Relaxed structures from a DFT study of gaseous InCl2(PH3); name: dichloro(phosphine)indium

They can include metastable forms and fragments. An ion may have rearranged or come apart. Learned potentials proposed many of the starting structures.

The neutral form of InCl2(PH3) (2 Cl, 3 H, 1 In and 1 P atoms, doublet), relaxed in ωB97X-D3(BJ):
7
pbc="F F F"
In -1.868 0.238 -0.241
Cl -1.417 -0.786 -2.331
Cl -1.94 -1.289 1.572
P 0.818 0.491 0.174
H 1.672 1.171 -0.713
H 1.327 0.958 1.398
H 1.407 -0.783 0.141

The cation of InCl2(PH3) (2 Cl, 3 H, 1 In and 1 P atoms, charge +1, singlet), relaxed in ωB97X-D3(BJ):
7
pbc="F F F"
In -1.197 -0.869 -0.309
Cl -1.281 -1.174 -2.533
Cl -2.276 -1.435 1.576
P 0.844 0.623 0.235
H 0.906 1.796 -0.529
H 0.926 1.058 1.564
H 2.077 0 -0.004

The anion of InCl2(PH3) (2 Cl, 3 H, 1 In and 1 P atoms, charge -1, singlet), relaxed in ωB97X-D3(BJ):
7
pbc="F F F"
In -2.414 0.38 -0.339
Cl -1.335 -0.958 -2.241
Cl -1.555 -1.066 1.616
P 0.849 0.67 0.145
H 2.069 1.074 -0.469
H 1.399 0.595 1.446
H 0.987 -0.695 -0.159
